Relaxed structures from a DFT study of interstitial H in amorphous InGaZnO4 (cooled at 3 K/ps)

They can include metastable forms and reference structures, such as a clean host or a free molecule. Learned potentials proposed many of the starting structures, and made any amorphous part.

A periodic cell (24 Ga, 1 H, 24 In, 96 O and 24 Zn atoms, charge -1), relaxed in r2SCAN:
169
Lattice="12.8569 0 0 0 12.8569 0 0 0 12.8569" pbc="T T T"
Ga 2.521 1.203 0.229
Ga 9.646 7.402 0.225
In 8.024 2.893 0.289
O 9.79 9.192 0.317
Zn 2.371 11.126 0.315
O 1.149 12.715 0.422
Zn 10.197 -0.001 0.63
O 6.472 4.451 0.715
O 6.643 9.243 0.724
Zn 0.015 6.906 0.762
O 3.845 7.119 0.903
In 5.483 0.509 1.036
Ga 4.687 4.036 0.953
O 10.995 6.379 0.963
O 8.035 6.825 1.05
Zn 4.323 9.008 1.035
O 4.143 2.205 1.099
Zn 0.36 3.685 1.097
O 0.172 8.794 1.096
O 1.106 5.447 1.398
Zn 7.495 10.923 1.378
In 11.202 10.138 1.514
O 1.48 2.168 1.617
O 7.093 1.637 1.72
O 9.279 3.876 1.692
O 9.229 11.618 1.825
O 11.275 0.837 2.046
O 2.807 10.213 2.032
Ga 6.773 8.068 2.22
O 5.941 11.739 2.231
In 0.4 0.312 2.358
Zn 10.485 2.525 2.403
In 7.817 5.161 2.446
O 4.001 4.522 2.582
Ga 11.018 5.487 2.61
O 11.873 3.858 2.845
O 5.039 8.718 2.837
O 12.82 11.078 2.752
In 1.232 9.171 2.888
In 3.009 2.595 3.017
In 4.177 6.672 3.034
O 3.315 0.235 3.176
Ga 1.266 5.742 3.171
O 6.321 6.456 3.164
O 8.059 8.918 3.23
In 4.339 11.001 3.263
Ga 7.385 2.086 3.441
O 10.89 9.344 3.438
Zn 9.53 12.643 3.426
O 2.206 7.304 3.482
O 9.522 6.027 3.588
O 12.408 6.409 3.6
O 9.165 1.731 3.795
O 7.061 3.827 3.91
Zn 9.684 7.99 3.914
O 1.686 4.18 4.09
O 0.819 1.237 4.282
O 6.345 1.09 4.58
Ga 7.61 9.978 4.621
In 11.87 10.64 4.703
O 8.355 11.667 4.802
O 10.942 12.546 4.82
Zn 12.759 3.798 4.861
Zn 6.154 5.226 4.937
O 5.833 10.553 4.888
O 3.701 2.407 5.036
In 2.554 0.196 5.098
O 0.556 9.096 5.067
O 4.253 5.769 5.217
O 3.248 10.883 5.156
Ga 12.386 0.632 5.509
Zn 9.646 2.495 5.459
O 0.701 11.794 5.489
Zn 3.025 4.219 5.59
Zn 9.532 5.818 5.608
In 12.567 7.176 5.577
Ga 5.412 2.209 5.689
O 11.7 2.436 5.759
O 10.515 7.503 5.767
In 6.573 12.247 5.937
O 7.553 6.203 6.089
O 8.14 9.031 6.104
Ga 1.608 10.329 6.221
O 0.101 5.275 6.35
O 5.271 8.2 6.339
Ga 4.508 9.914 6.279
O 9.45 4.111 6.447
Zn 9.642 12.118 6.39
O 5.865 3.794 6.512
O 10.971 10.608 6.771
Ga 4.31 6.665 6.852
Ga 6.987 7.787 6.926
O 2.855 9.121 6.903
O 9.46 1.239 7.031
Zn 9.907 8.962 7.003
O 2.744 0.249 7.146
O 5.789 1.014 7.106
O 12.201 0.302 7.417
In 7.709 4.614 7.531
O 5.303 11.085 7.484
O 8 11.834 7.524
In 1.645 4.346 7.748
In 11.206 2.258 7.839
O 2.781 6.506 7.831
H 0.251 6.61 7.836
O 0.22 7.582 7.949
O 0.883 10.525 7.998
O 5.67 6.211 8.081
Ga 12.085 11.373 8.143
Zn 1.236 0.831 8.154
Ga 2.054 8.134 8.246
In 7.809 0.963 8.33
Zn 5.24 3.246 8.299
In 4.373 0.112 8.518
O 0.365 2.603 8.502
O 7.326 8.427 8.633
O 7.247 2.944 8.725
O 10.114 8.409 8.816
In 6.955 10.604 8.947
O 8.726 5.699 8.98
O 3.917 2.148 9.077
Ga 8.687 7.45 9.473
Zn 11.69 7.578 9.504
O 6.292 12.703 9.582
O 10.426 2.929 9.651
Ga 1.931 10.947 9.733
O 1.072 12.622 9.731
O 2.298 9.068 9.762
O 11.41 11.303 9.819
Ga 5.261 6.217 9.889
O 1.633 4.495 9.959
O 11.706 5.711 10.023
O 3.656 11.673 9.991
O 5.256 4.361 10.061
O 8.776 0.549 10.172
Zn 9.962 4.771 10.22
O 5.639 9.876 10.493
In 0.359 2.58 10.625
Zn 6.967 3.478 10.56
O 8.338 10.291 10.612
In 3.432 3.429 10.663
O 3.749 6.911 10.683
Zn 3.977 8.831 10.704
Ga 10.111 1.589 10.896
Ga 0.338 5.414 11.032
Ga 7.194 0.346 11.143
O 6.44 6.947 11.076
In 10.332 9.982 11.086
O 11.855 1.181 11.228
O 11.809 8.513 11.153
O 8.955 7.471 11.328
In 12.721 12.184 11.43
O 2.163 2.046 11.516
O 8.455 4.318 11.52
O 1.268 10.617 11.544
Ga 4.767 11.384 11.5
In 7.169 8.88 11.627
O 6.593 1.977 11.766
Zn 0.682 8.836 11.816
O 1.232 6.819 11.904
O 12.697 3.987 12.103
Zn 7.345 5.787 12.275
Ga 3.051 6.347 12.334
O 3.845 9.957 12.331
O 6.418 12.039 12.341
O 3.58 4.575 12.421
O 9.443 1.494 12.592
O 11.193 11.397 12.625
O 3.813 12.659 12.767

A periodic cell (24 Ga, 1 H, 24 In, 96 O and 24 Zn atoms, charge -1), relaxed in HSE06:
169
Lattice="12.8569 0 0 0 12.8569 0 0 0 12.8569" pbc="T T T"
Ga 2.524 1.207 0.241
Ga 9.646 7.399 0.225
In 8.012 2.888 0.279
O 9.832 9.181 0.322
Zn 2.374 11.14 0.323
O 1.144 12.729 0.427
Zn 10.196 0.007 0.642
O 6.466 4.451 0.71
O 6.676 9.236 0.714
Zn 0.017 6.901 0.758
Ga 4.687 4.035 0.949
O 3.834 7.122 0.892
In 5.477 0.504 1.05
O 10.996 6.377 0.963
O 8.041 6.824 1.048
Zn 4.308 9.009 1.037
O 4.149 2.206 1.119
Zn 0.366 3.676 1.109
O 0.185 8.788 1.104
O 1.085 5.438 1.412
Zn 7.501 10.911 1.408
In 11.227 10.137 1.51
O 1.498 2.163 1.638
O 7.078 1.641 1.717
O 9.237 3.853 1.691
O 9.227 11.63 1.832
O 11.288 0.865 2.029
O 2.809 10.219 2.047
Ga 6.773 8.071 2.216
O 5.924 11.725 2.216
In 0.383 0.313 2.35
Zn 10.471 2.537 2.416
In 7.809 5.161 2.432
O 3.983 4.534 2.563
Ga 11.031 5.51 2.617
O 12.828 11.076 2.747
O 5.043 8.711 2.822
O 11.848 3.873 2.865
In 1.244 9.167 2.885
In 3.022 2.606 3.022
In 4.181 6.675 3.013
O 6.317 6.456 3.143
O 3.357 0.227 3.219
Ga 1.27 5.741 3.176
O 8.037 8.931 3.246
In 4.331 11.019 3.273
Ga 7.39 2.102 3.431
O 10.892 9.365 3.427
Zn 9.502 12.633 3.449
O 2.214 7.303 3.457
O 9.517 6.045 3.56
O 12.417 6.418 3.606
O 9.161 1.729 3.804
O 7.044 3.837 3.89
Zn 9.679 8.012 3.89
O 1.676 4.183 4.097
O 0.814 1.191 4.277
O 6.376 1.103 4.592
Ga 7.582 9.963 4.653
In 11.877 10.638 4.693
O 8.343 11.648 4.825
O 10.943 12.531 4.819
Zn 12.749 3.824 4.893
Zn 6.151 5.232 4.939
O 5.82 10.577 4.894
O 3.719 2.431 5.016
In 2.541 0.177 5.1
O 0.554 9.087 5.056
O 4.251 5.783 5.216
O 3.238 10.875 5.16
Ga 12.382 0.616 5.509
Zn 9.67 2.472 5.478
O 0.694 11.775 5.497
Zn 3.026 4.228 5.587
Zn 9.494 5.84 5.574
In 12.546 7.183 5.57
Ga 5.419 2.213 5.681
O 10.508 7.511 5.739
O 11.722 2.422 5.79
In 6.573 12.255 5.944
O 7.535 6.201 6.109
O 8.109 9.012 6.124
Ga 1.601 10.314 6.22
O 5.258 8.218 6.328
Ga 4.501 9.928 6.286
O 9.432 4.123 6.392
O 0.097 5.305 6.358
Zn 9.638 12.098 6.397
O 5.874 3.791 6.513
Ga 4.287 6.692 6.84
O 10.97 10.595 6.769
O 2.851 9.124 6.91
Ga 6.949 7.771 6.963
Zn 9.889 8.949 6.996
O 2.756 0.27 7.136
O 5.786 1.013 7.096
O 9.478 1.227 7.05
O 12.211 0.278 7.418
In 7.737 4.59 7.51
O 5.305 11.089 7.488
O 7.988 11.839 7.531
In 1.644 4.34 7.76
O 2.771 6.521 7.827
H 0.265 6.624 7.801
In 11.234 2.201 7.866
O 0.224 7.587 7.95
O 0.891 10.532 8.001
O 5.651 6.277 8.073
Ga 12.084 11.347 8.141
Zn 1.243 0.807 8.163
In 7.819 0.959 8.333
Zn 5.253 3.236 8.296
Ga 2.047 8.143 8.25
In 4.38 0.114 8.512
O 0.371 2.581 8.532
O 7.327 8.438 8.649
O 7.26 2.937 8.707
O 10.106 8.352 8.789
O 8.695 5.683 8.985
In 6.958 10.61 8.956
O 3.941 2.139 9.092
Ga 8.676 7.436 9.478
Zn 11.685 7.557 9.501
O 10.409 2.907 9.631
O 6.296 12.711 9.566
Ga 1.94 10.952 9.75
O 2.304 9.08 9.76
O 11.414 11.285 9.819
O 1.082 12.618 9.753
Ga 5.267 6.232 9.879
O 5.256 4.378 10.032
O 1.645 4.483 9.956
O 11.709 5.698 10.047
O 3.664 11.684 9.992
O 8.764 0.553 10.176
Zn 9.96 4.755 10.205
Zn 6.975 3.497 10.537
O 5.65 9.892 10.5
In 0.387 2.545 10.643
O 8.351 10.272 10.611
In 3.444 3.431 10.651
O 3.768 6.929 10.687
Zn 3.981 8.851 10.704
Ga 10.107 1.584 10.894
Ga 0.348 5.385 11.033
Ga 7.173 0.372 11.13
O 6.451 6.951 11.066
O 11.812 8.529 11.129
In 10.335 9.983 11.1
O 11.853 1.164 11.195
O 8.957 7.475 11.331
In 12.713 12.171 11.427
O 2.189 2.058 11.529
O 8.452 4.317 11.521
Ga 4.766 11.396 11.505
In 7.169 8.879 11.616
O 1.267 10.619 11.555
O 6.596 2.004 11.746
Zn 0.673 8.835 11.817
O 1.234 6.795 11.902
O 12.723 3.954 12.099
Zn 7.348 5.789 12.276
Ga 3.06 6.345 12.318
O 3.852 9.972 12.335
O 6.392 12.076 12.324
O 3.602 4.578 12.402
O 9.44 1.498 12.585
O 11.196 11.399 12.63
O 3.806 12.668 12.789

A periodic cell (24 Ga, 24 In, 96 O and 24 Zn atoms), relaxed in r2SCAN:
168
Lattice="12.8569 0 0 0 12.8569 0 0 0 12.8569" pbc="T T T"
Ga 2.468 1.215 0.165
Ga 9.657 7.396 0.231
In 7.997 2.885 0.297
O 9.822 9.183 0.266
Zn 2.378 11.127 0.285
O 1.146 12.698 0.404
Zn 10.193 12.839 0.608
O 6.445 4.459 0.733
O 6.659 9.258 0.709
Zn 0.007 6.961 0.822
O 3.889 7.159 0.881
In 5.464 0.543 0.981
Ga 4.655 4.06 1.004
O 11 6.4 1.015
Zn 4.385 9.055 0.997
O 4.098 2.225 1.101
Zn 0.307 3.704 1.128
O 8.049 6.835 1.061
O 0.158 8.843 1.101
Zn 7.451 10.989 1.321
O 1.058 5.466 1.416
In 11.162 10.158 1.522
O 1.426 2.159 1.582
O 7.046 1.659 1.736
O 9.252 3.865 1.672
O 9.209 11.614 1.81
O 11.236 0.855 2.029
O 2.809 10.237 2.027
Ga 6.818 8.089 2.204
O 5.896 11.776 2.203
In 0.353 0.31 2.331
Zn 10.45 2.54 2.413
In 7.827 5.166 2.443
O 3.99 4.528 2.673
Ga 11.045 5.534 2.677
O 11.851 3.869 2.849
O 5.07 8.764 2.815
O 12.798 11.096 2.76
In 1.227 9.208 2.894
In 2.972 2.452 2.99
In 4.2 6.759 2.983
O 6.331 6.481 3.148
O 3.29 0.26 3.227
Ga 1.234 5.788 3.181
O 8.078 8.908 3.259
In 4.345 10.989 3.272
O 10.867 9.358 3.444
Zn 9.507 12.655 3.411
Ga 7.344 2.101 3.454
O 2.222 7.324 3.458
O 9.522 6.019 3.632
O 12.409 6.444 3.689
O 9.127 1.739 3.795
O 7.07 3.853 3.936
O 1.655 4.188 4.044
Zn 9.698 7.987 3.969
O 0.789 1.255 4.269
O 6.29 1.121 4.597
Ga 7.616 10.007 4.61
In 11.852 10.641 4.711
Zn 12.772 3.68 4.79
O 8.321 11.708 4.793
O 10.919 12.545 4.81
Zn 6.241 5.313 4.928
O 5.824 10.543 4.897
O 3.678 2.506 5.049
Zn 3.313 4.404 4.983
In 2.493 0.161 5.13
O 0.54 9.093 5.063
O 4.354 5.929 5.212
O 3.235 10.886 5.175
Ga 12.356 0.634 5.502
Zn 9.594 2.508 5.457
O 0.684 11.794 5.498
Ga 5.381 2.247 5.72
O 11.643 2.421 5.72
Zn 9.565 5.808 5.656
In 12.595 7.164 5.728
O 10.534 7.498 5.824
In 6.536 12.264 5.935
O 7.58 6.243 6.117
O 8.184 9.083 6.103
O 0.087 5.136 6.243
Ga 1.596 10.284 6.203
Ga 4.497 9.909 6.303
Zn 9.619 12.13 6.388
O 5.813 3.844 6.533
O 9.434 4.103 6.498
O 5.304 8.221 6.456
O 2.849 9.033 6.838
O 10.985 10.661 6.79
Ga 4.354 6.665 6.927
Ga 7.052 7.847 6.93
O 9.439 1.25 7.036
Zn 9.943 9.008 7.023
O 5.776 1.045 7.126
O 2.725 0.364 7.152
O 12.232 0.376 7.423
O 5.276 11.114 7.483
O 7.971 11.85 7.515
In 7.674 4.653 7.561
In 11.177 2.291 7.806
O 2.761 6.361 7.779
O 0.308 7.409 7.89
O 0.901 10.539 7.968
O 5.688 6.162 8.144
Ga 12.132 11.442 8.144
Zn 1.248 0.991 8.197
In 0.763 5.103 8.176
Ga 2.038 8.056 8.192
In 7.775 0.982 8.318
Zn 5.235 3.268 8.338
In 4.349 0.148 8.521
O 0.314 2.802 8.495
O 7.238 2.972 8.745
O 7.384 8.425 8.651
O 10.188 8.435 8.829
In 6.96 10.621 8.949
O 8.802 5.723 8.95
O 3.873 2.194 9.074
Zn 11.846 7.616 9.353
Ga 8.769 7.469 9.475
O 6.272 12.713 9.601
O 10.49 2.924 9.687
O 2.34 9.058 9.668
Ga 1.926 10.938 9.672
O 1.044 12.63 9.67
O 11.92 5.628 9.788
O 11.433 11.303 9.812
Ga 5.265 6.207 9.946
O 3.638 11.685 9.963
O 8.769 0.553 10.132
O 5.233 4.354 10.124
O 1.614 4.616 10.063
Zn 9.947 4.736 10.169
O 5.647 9.883 10.477
In 0.232 2.678 10.628
Zn 6.93 3.456 10.595
O 8.369 10.268 10.596
In 3.375 3.466 10.665
O 3.729 6.919 10.668
Zn 3.97 8.849 10.67
Ga 10.096 1.561 10.899
In 10.378 9.943 11.048
O 6.404 6.958 11.147
O 11.831 8.412 11.095
Ga 7.216 0.344 11.15
Ga 0.315 5.497 11.167
O 11.842 1.196 11.283
O 8.96 7.401 11.333
In 12.734 12.198 11.405
O 2.056 2.109 11.49
O 8.447 4.301 11.509
O 1.273 10.614 11.486
Ga 4.771 11.403 11.457
In 7.183 8.878 11.61
O 6.559 1.952 11.791
Zn 0.643 8.871 11.842
O 1.245 6.882 11.971
O 12.577 4.06 12.142
Zn 7.365 5.783 12.284
Ga 3.07 6.376 12.334
O 3.846 9.985 12.305
O 6.43 12.027 12.338
O 3.542 4.591 12.464
O 9.348 1.425 12.561
O 11.213 11.389 12.61
O 3.802 12.71 12.701
